Relaxed structures from a DFT study of N2O adsorbed on Ir(111)

They can include metastable forms and reference structures, such as a clean host or a free molecule. Learned potentials proposed many of the starting structures, and made any amorphous part.

A slab (Ir96N2O), relaxed in rev-vdW-DF2 with the first 64 atoms held:
99
Lattice="10.9144 0 0 -5.4572 9.4522 0 0 0 27.5" pbc="T T F"
Ir 1.364 0.788 6
Ir 4.093 0.788 6
Ir 6.822 0.788 6
Ir 9.55 0.788 6
Ir 0 3.151 6
Ir 2.729 3.151 6
Ir 5.457 3.151 6
Ir 8.186 3.151 6
Ir -1.364 5.514 6
Ir 1.364 5.514 6
Ir 4.093 5.514 6
Ir 6.822 5.514 6
Ir -2.729 7.877 6
Ir 0 7.877 6
Ir 2.729 7.877 6
Ir 5.457 7.877 6
Ir 0 0 8.228
Ir 2.729 0 8.228
Ir 5.457 0 8.228
Ir 8.186 0 8.228
Ir -1.364 2.363 8.228
Ir 1.364 2.363 8.228
Ir 4.093 2.363 8.228
Ir 6.822 2.363 8.228
Ir -2.729 4.726 8.228
Ir 0 4.726 8.228
Ir 2.729 4.726 8.228
Ir 5.457 4.726 8.228
Ir -4.093 7.089 8.228
Ir -1.364 7.089 8.228
Ir 1.364 7.089 8.228
Ir 4.093 7.089 8.228
Ir 0 1.575 10.456
Ir 2.729 1.575 10.456
Ir 5.457 1.575 10.456
Ir 8.186 1.575 10.456
Ir -1.364 3.938 10.456
Ir 1.364 3.938 10.456
Ir 4.093 3.938 10.456
Ir 6.822 3.938 10.456
Ir -2.729 6.301 10.456
Ir 0 6.301 10.456
Ir 2.729 6.301 10.456
Ir 5.457 6.301 10.456
Ir -4.093 8.665 10.456
Ir -1.364 8.665 10.456
Ir 1.364 8.665 10.456
Ir 4.093 8.665 10.456
Ir 1.364 0.788 12.684
Ir 4.093 0.788 12.684
Ir 6.822 0.788 12.684
Ir 9.55 0.788 12.684
Ir 0 3.151 12.684
Ir 2.729 3.151 12.684
Ir 5.457 3.151 12.684
Ir 8.186 3.151 12.684
Ir -1.364 5.514 12.684
Ir 1.364 5.514 12.684
Ir 4.093 5.514 12.684
Ir 6.822 5.514 12.684
Ir -2.729 7.877 12.684
Ir 0 7.877 12.684
Ir 2.729 7.877 12.684
Ir 5.457 7.877 12.684
Ir -1.355 2.356 14.898
Ir 1.38 2.354 14.914
Ir 4.089 2.354 14.905
Ir 6.818 2.361 14.893
Ir 0.002 4.722 14.896
Ir 2.731 4.718 14.899
Ir 5.46 4.723 14.895
Ir 8.184 4.727 14.893
Ir -4.088 7.101 14.923
Ir -1.366 7.091 14.897
Ir 1.368 7.085 14.895
Ir 4.097 7.086 14.897
Ir -5.438 9.44 14.924
Ir 2.732 9.45 14.897
Ir -0.001 9.451 14.893
Ir 2.729 0.012 14.952
Ir -0.037 1.591 17.066
Ir 5.483 1.565 17.071
Ir 8.186 1.57 17.078
Ir -1.363 3.932 17.079
Ir 1.368 3.946 17.08
Ir 4.096 3.934 17.078
Ir 6.826 3.93 17.075
Ir -2.708 6.274 17.075
Ir 0.016 6.283 17.079
Ir 2.742 6.29 17.08
Ir 5.454 6.276 17.08
Ir -4.101 8.642 17.146
Ir -1.304 8.62 17.076
Ir 1.377 8.654 17.081
Ir 4.079 8.65 17.078
Ir 2.739 1.556 17.196
N 2.563 1.251 19.148
O -4.041 8.757 19.192
N 2.032 0.366 19.767

A slab (Ir96N2O), relaxed in rev-vdW-DF2 with the first 64 atoms held:
99
Lattice="10.9144 0 0 -5.4572 9.4522 0 0 0 27.5" pbc="T T F"
Ir 1.364 0.788 6
Ir 4.093 0.788 6
Ir 6.822 0.788 6
Ir 9.55 0.788 6
Ir 0 3.151 6
Ir 2.729 3.151 6
Ir 5.457 3.151 6
Ir 8.186 3.151 6
Ir -1.364 5.514 6
Ir 1.364 5.514 6
Ir 4.093 5.514 6
Ir 6.822 5.514 6
Ir -2.729 7.877 6
Ir 0 7.877 6
Ir 2.729 7.877 6
Ir 5.457 7.877 6
Ir 0 0 8.228
Ir 2.729 0 8.228
Ir 5.457 0 8.228
Ir 8.186 0 8.228
Ir -1.364 2.363 8.228
Ir 1.364 2.363 8.228
Ir 4.093 2.363 8.228
Ir 6.822 2.363 8.228
Ir -2.729 4.726 8.228
Ir 0 4.726 8.228
Ir 2.729 4.726 8.228
Ir 5.457 4.726 8.228
Ir -4.093 7.089 8.228
Ir -1.364 7.089 8.228
Ir 1.364 7.089 8.228
Ir 4.093 7.089 8.228
Ir 0 1.575 10.456
Ir 2.729 1.575 10.456
Ir 5.457 1.575 10.456
Ir 8.186 1.575 10.456
Ir -1.364 3.938 10.456
Ir 1.364 3.938 10.456
Ir 4.093 3.938 10.456
Ir 6.822 3.938 10.456
Ir -2.729 6.301 10.456
Ir 0 6.301 10.456
Ir 2.729 6.301 10.456
Ir 5.457 6.301 10.456
Ir -4.093 8.665 10.456
Ir -1.364 8.665 10.456
Ir 1.364 8.665 10.456
Ir 4.093 8.665 10.456
Ir 1.364 0.788 12.684
Ir 4.093 0.788 12.684
Ir 6.822 0.788 12.684
Ir 9.55 0.788 12.684
Ir 0 3.151 12.684
Ir 2.729 3.151 12.684
Ir 5.457 3.151 12.684
Ir 8.186 3.151 12.684
Ir -1.364 5.514 12.684
Ir 1.364 5.514 12.684
Ir 4.093 5.514 12.684
Ir 6.822 5.514 12.684
Ir -2.729 7.877 12.684
Ir 0 7.877 12.684
Ir 2.729 7.877 12.684
Ir 5.457 7.877 12.684
Ir 0.005 0.011 14.925
Ir 2.728 0 14.899
Ir 8.195 0 14.899
Ir -1.349 2.354 14.925
Ir 1.357 2.353 14.925
Ir 4.094 2.36 14.898
Ir 6.828 2.361 14.899
Ir -2.723 4.721 14.899
Ir 0.005 4.718 14.899
Ir 2.731 4.719 14.897
Ir 5.461 4.724 14.897
Ir -4.09 7.09 14.898
Ir -1.359 7.088 14.899
Ir 1.368 7.087 14.9
Ir 4.1 7.09 14.897
Ir 0.004 9.448 14.899
Ir 2.772 1.566 17.078
Ir 5.47 1.568 17.08
Ir 8.168 1.565 17.078
Ir 4.107 3.932 17.081
Ir 6.83 3.934 17.082
Ir -1.364 3.959 17.078
Ir 1.386 3.957 17.075
Ir -2.716 6.294 17.08
Ir 0.013 6.297 17.082
Ir 2.742 6.294 17.083
Ir 5.47 6.292 17.08
Ir -4.063 8.631 17.078
Ir 4.088 8.636 17.075
Ir -1.351 8.657 17.084
Ir 1.375 8.655 17.082
Ir 0.013 1.568 17.209
N 0.025 1.561 19.198
N 0.042 1.552 20.334
O 0.059 1.542 21.525

A slab (Ir96N2O), relaxed in rev-vdW-DF2 with the first 64 atoms held:
99
Lattice="10.9144 0 0 -5.4572 9.4522 0 0 0 27.5" pbc="T T F"
Ir 1.364 0.788 6
Ir 4.093 0.788 6
Ir 6.822 0.788 6
Ir 9.55 0.788 6
Ir 0 3.151 6
Ir 2.729 3.151 6
Ir 5.457 3.151 6
Ir 8.186 3.151 6
Ir -1.364 5.514 6
Ir 1.364 5.514 6
Ir 4.093 5.514 6
Ir 6.822 5.514 6
Ir -2.729 7.877 6
Ir 0 7.877 6
Ir 2.729 7.877 6
Ir 5.457 7.877 6
Ir 0 0 8.228
Ir 2.729 0 8.228
Ir 5.457 0 8.228
Ir 8.186 0 8.228
Ir -1.364 2.363 8.228
Ir 1.364 2.363 8.228
Ir 4.093 2.363 8.228
Ir 6.822 2.363 8.228
Ir -2.729 4.726 8.228
Ir 0 4.726 8.228
Ir 2.729 4.726 8.228
Ir 5.457 4.726 8.228
Ir -4.093 7.089 8.228
Ir -1.364 7.089 8.228
Ir 1.364 7.089 8.228
Ir 4.093 7.089 8.228
Ir 0 1.575 10.456
Ir 2.729 1.575 10.456
Ir 5.457 1.575 10.456
Ir 8.186 1.575 10.456
Ir -1.364 3.938 10.456
Ir 1.364 3.938 10.456
Ir 4.093 3.938 10.456
Ir 6.822 3.938 10.456
Ir -2.729 6.301 10.456
Ir 0 6.301 10.456
Ir 2.729 6.301 10.456
Ir 5.457 6.301 10.456
Ir -4.093 8.665 10.456
Ir -1.364 8.665 10.456
Ir 1.364 8.665 10.456
Ir 4.093 8.665 10.456
Ir 1.364 0.788 12.684
Ir 4.093 0.788 12.684
Ir 6.822 0.788 12.684
Ir 9.55 0.788 12.684
Ir 0 3.151 12.684
Ir 2.729 3.151 12.684
Ir 5.457 3.151 12.684
Ir 8.186 3.151 12.684
Ir -1.364 5.514 12.684
Ir 1.364 5.514 12.684
Ir 4.093 5.514 12.684
Ir 6.822 5.514 12.684
Ir -2.729 7.877 12.684
Ir 0 7.877 12.684
Ir 2.729 7.877 12.684
Ir 5.457 7.877 12.684
Ir 0.004 0.006 14.906
Ir 8.195 0.005 14.912
Ir 1.351 2.349 14.911
Ir -1.363 2.359 14.885
Ir 4.093 2.355 14.906
Ir 6.84 2.355 14.91
Ir -2.714 4.713 14.912
Ir -0.008 4.71 14.917
Ir 2.721 4.713 14.893
Ir 5.47 4.713 14.897
Ir -4.089 7.082 14.901
Ir -1.36 7.082 14.895
Ir 1.364 7.082 14.895
Ir 4.096 7.088 14.888
Ir -2.725 9.448 14.895
Ir 0.007 9.45 14.894
Ir 2.731 1.563 17.082
Ir 5.479 1.557 17.079
Ir 1.408 3.94 17.075
Ir 4.104 3.926 17.078
Ir 6.8 3.942 17.076
Ir -2.727 6.318 17.077
Ir 0.023 6.313 17.079
Ir 2.742 6.284 17.076
Ir 5.462 6.284 17.076
Ir -4.069 8.642 17.084
Ir 1.364 8.647 17.08
Ir 4.108 8.599 17.065
Ir -1.35 8.66 17.08
Ir 0.028 1.533 17.188
Ir 8.187 1.537 17.186
Ir -1.358 3.998 17.164
N 9.563 1.749 18.708
N -1.342 3.139 18.968
O -1.316 3.558 20.096

A slab (Ir96N2O), relaxed in rev-vdW-DF2 with the first 64 atoms held:
99
Lattice="10.9144 0 0 -5.4572 9.4522 0 0 0 27.5" pbc="T T F"
Ir 1.364 0.788 6
Ir 4.093 0.788 6
Ir 6.822 0.788 6
Ir 9.55 0.788 6
Ir 0 3.151 6
Ir 2.729 3.151 6
Ir 5.457 3.151 6
Ir 8.186 3.151 6
Ir -1.364 5.514 6
Ir 1.364 5.514 6
Ir 4.093 5.514 6
Ir 6.822 5.514 6
Ir -2.729 7.877 6
Ir 0 7.877 6
Ir 2.729 7.877 6
Ir 5.457 7.877 6
Ir 0 0 8.228
Ir 2.729 0 8.228
Ir 5.457 0 8.228
Ir 8.186 0 8.228
Ir -1.364 2.363 8.228
Ir 1.364 2.363 8.228
Ir 4.093 2.363 8.228
Ir 6.822 2.363 8.228
Ir -2.729 4.726 8.228
Ir 0 4.726 8.228
Ir 2.729 4.726 8.228
Ir 5.457 4.726 8.228
Ir -4.093 7.089 8.228
Ir -1.364 7.089 8.228
Ir 1.364 7.089 8.228
Ir 4.093 7.089 8.228
Ir 0 1.575 10.456
Ir 2.729 1.575 10.456
Ir 5.457 1.575 10.456
Ir 8.186 1.575 10.456
Ir -1.364 3.938 10.456
Ir 1.364 3.938 10.456
Ir 4.093 3.938 10.456
Ir 6.822 3.938 10.456
Ir -2.729 6.301 10.456
Ir 0 6.301 10.456
Ir 2.729 6.301 10.456
Ir 5.457 6.301 10.456
Ir -4.093 8.665 10.456
Ir -1.364 8.665 10.456
Ir 1.364 8.665 10.456
Ir 4.093 8.665 10.456
Ir 1.364 0.788 12.684
Ir 4.093 0.788 12.684
Ir 6.822 0.788 12.684
Ir 9.55 0.788 12.684
Ir 0 3.151 12.684
Ir 2.729 3.151 12.684
Ir 5.457 3.151 12.684
Ir 8.186 3.151 12.684
Ir -1.364 5.514 12.684
Ir 1.364 5.514 12.684
Ir 4.093 5.514 12.684
Ir 6.822 5.514 12.684
Ir -2.729 7.877 12.684
Ir 0 7.877 12.684
Ir 2.729 7.877 12.684
Ir 5.457 7.877 12.684
Ir -1.36 2.358 14.895
Ir 1.371 2.363 14.896
Ir 4.103 2.372 14.89
Ir 6.828 2.365 14.902
Ir -2.726 4.724 14.896
Ir 0.006 4.724 14.897
Ir 2.733 4.737 14.92
Ir 5.459 4.75 14.92
Ir -1.359 7.089 14.9
Ir 1.378 7.08 14.917
Ir 4.094 7.086 14.906
Ir 6.822 7.087 14.895
Ir -5.451 9.443 14.901
Ir -2.725 9.449 14.894
Ir 2.75 9.434 14.921
Ir 0.017 9.45 14.895
Ir 0.013 1.58 17.077
Ir 2.754 1.577 17.078
Ir 5.469 1.571 17.081
Ir 8.206 1.567 17.079
Ir -1.353 3.927 17.082
Ir 1.365 3.91 17.077
Ir 4.117 3.906 17.075
Ir 6.835 3.937 17.083
Ir -2.706 6.291 17.081
Ir -0.017 6.291 17.076
Ir 2.689 6.271 17.136
Ir -4.026 8.687 17.058
Ir -1.339 8.666 17.079
Ir 1.359 8.678 17.078
Ir 5.485 6.29 17.163
Ir 4.111 8.672 17.161
N 4.814 7.477 18.779
O 2.913 6.385 19.171
N 3.971 7.005 19.608

A slab (Ir96N2O), relaxed in rev-vdW-DF2 with the first 64 atoms held:
99
Lattice="10.9144 0 0 -5.4572 9.4522 0 0 0 27.5" pbc="T T F"
Ir 1.364 0.788 6
Ir 4.093 0.788 6
Ir 6.822 0.788 6
Ir 9.55 0.788 6
Ir 0 3.151 6
Ir 2.729 3.151 6
Ir 5.457 3.151 6
Ir 8.186 3.151 6
Ir -1.364 5.514 6
Ir 1.364 5.514 6
Ir 4.093 5.514 6
Ir 6.822 5.514 6
Ir -2.729 7.877 6
Ir 0 7.877 6
Ir 2.729 7.877 6
Ir 5.457 7.877 6
Ir 0 0 8.228
Ir 2.729 0 8.228
Ir 5.457 0 8.228
Ir 8.186 0 8.228
Ir -1.364 2.363 8.228
Ir 1.364 2.363 8.228
Ir 4.093 2.363 8.228
Ir 6.822 2.363 8.228
Ir -2.729 4.726 8.228
Ir 0 4.726 8.228
Ir 2.729 4.726 8.228
Ir 5.457 4.726 8.228
Ir -4.093 7.089 8.228
Ir -1.364 7.089 8.228
Ir 1.364 7.089 8.228
Ir 4.093 7.089 8.228
Ir 0 1.575 10.456
Ir 2.729 1.575 10.456
Ir 5.457 1.575 10.456
Ir 8.186 1.575 10.456
Ir -1.364 3.938 10.456
Ir 1.364 3.938 10.456
Ir 4.093 3.938 10.456
Ir 6.822 3.938 10.456
Ir -2.729 6.301 10.456
Ir 0 6.301 10.456
Ir 2.729 6.301 10.456
Ir 5.457 6.301 10.456
Ir -4.093 8.665 10.456
Ir -1.364 8.665 10.456
Ir 1.364 8.665 10.456
Ir 4.093 8.665 10.456
Ir 1.364 0.788 12.684
Ir 4.093 0.788 12.684
Ir 6.822 0.788 12.684
Ir 9.55 0.788 12.684
Ir 0 3.151 12.684
Ir 2.729 3.151 12.684
Ir 5.457 3.151 12.684
Ir 8.186 3.151 12.684
Ir -1.364 5.514 12.684
Ir 1.364 5.514 12.684
Ir 4.093 5.514 12.684
Ir 6.822 5.514 12.684
Ir -2.729 7.877 12.684
Ir 0 7.877 12.684
Ir 2.729 7.877 12.684
Ir 5.457 7.877 12.684
Ir 2.737 0 14.897
Ir 5.461 0.011 14.914
Ir 8.188 0.001 14.898
Ir -1.363 2.361 14.899
Ir 1.372 2.364 14.896
Ir 4.099 2.365 14.911
Ir 6.809 2.354 14.909
Ir 0.009 4.729 14.894
Ir 2.742 4.716 14.916
Ir 5.441 4.705 14.924
Ir 8.185 4.721 14.895
Ir -1.353 7.094 14.894
Ir 1.37 7.089 14.905
Ir 4.098 7.08 14.899
Ir 6.824 7.081 14.899
Ir -5.454 9.448 14.895
Ir 2.694 1.547 17.061
Ir 0.007 1.566 17.079
Ir 8.215 1.568 17.083
Ir -1.336 3.933 17.079
Ir 1.367 3.93 17.076
Ir 6.886 3.957 17.06
Ir -2.706 6.298 17.078
Ir 0.012 6.297 17.08
Ir 2.747 6.301 17.081
Ir 5.476 6.316 17.083
Ir -4.083 8.649 17.083
Ir -1.357 8.649 17.078
Ir 1.385 8.651 17.082
Ir 4.106 8.659 17.081
Ir 5.482 1.557 17.171
Ir 4.118 3.936 17.229
N 5.093 2.215 19.116
N 4.467 3.33 19.079
O 5.43 1.582 20.116
